Relaxed surfaces of TlHf2S4 (P21/m)

Miller indices refer to the conventional cell with roughly a = 6.3 Å, b = 7.3 Å, c = 8.1 Å, beta = 104.9°. A slab's termination, or an adsorbate's site, needn't be the most stable one. Unless it was free, the lattice is the bulk crystal's, which may come from another functional.

A (001) slab (8 Hf, 16 S and 4 Tl atoms), relaxed in r2SCAN:
28
Lattice="6.2513 0 0 0 7.2235 0 0 0 30.7797" pbc="T T F"
Tl 4.193 5.418 7.845
S 2.109 1.806 9.937
S 5.237 3.625 9.943
S 5.237 7.21 9.943
S 2.123 5.418 9.951
Hf 1.079 0.015 11.421
Hf 4.183 1.806 11.383
Hf 1.079 3.597 11.421
Hf 4.196 5.418 11.491
S 3.152 0.017 12.93
S 0.022 1.806 12.893
S 3.152 3.595 12.93
S 0.043 5.418 12.909
Tl 4.344 1.806 15.359
Tl 2.009 5.418 15.421
S 3.202 3.629 17.85
S 3.202 7.207 17.85
S 0.06 1.806 17.871
S 0.08 5.418 17.887
Hf 2.157 1.806 19.288
Hf 5.275 3.626 19.359
Hf 2.171 5.418 19.397
Hf 5.275 7.209 19.359
S 1.117 0.014 20.837
S 4.231 1.806 20.829
S 1.117 3.598 20.837
S 4.245 5.418 20.842
Tl 2.16 1.806 22.935

A (001) slab (8 Hf, 16 S and 4 Tl atoms), relaxed in r2SCAN with the first 10 atoms held:
28
Lattice="6.2513 0 0 0 7.2235 0 0 0 28.3751" pbc="T T F"
Tl 4.335 1.806 12.928
Tl 2.019 5.418 12.966
S 0.071 1.806 15.417
S 3.193 3.624 15.409
S 0.069 5.418 15.427
S 3.193 7.211 15.409
Hf 5.278 0 16.901
Hf 2.164 1.806 16.866
Hf 5.278 3.612 16.901
Hf 2.14 5.418 16.937
S 2.107 1.806 7.539
S 5.245 3.621 7.531
S 5.245 7.214 7.531
S 2.119 5.418 7.552
Hf 4.211 1.806 8.932
Hf 1.073 3.614 8.983
Hf 4.203 5.418 8.982
Hf 1.073 7.221 8.983
S 3.167 0.008 10.478
S 0.034 1.806 10.471
S 3.167 3.604 10.478
S 0.027 5.418 10.48
S 1.108 0.004 18.436
S 4.237 1.806 18.408
S 1.108 3.608 18.436
S 4.235 5.418 18.419
Tl 2.295 1.806 20.502
Tl 6.224 5.418 20.486
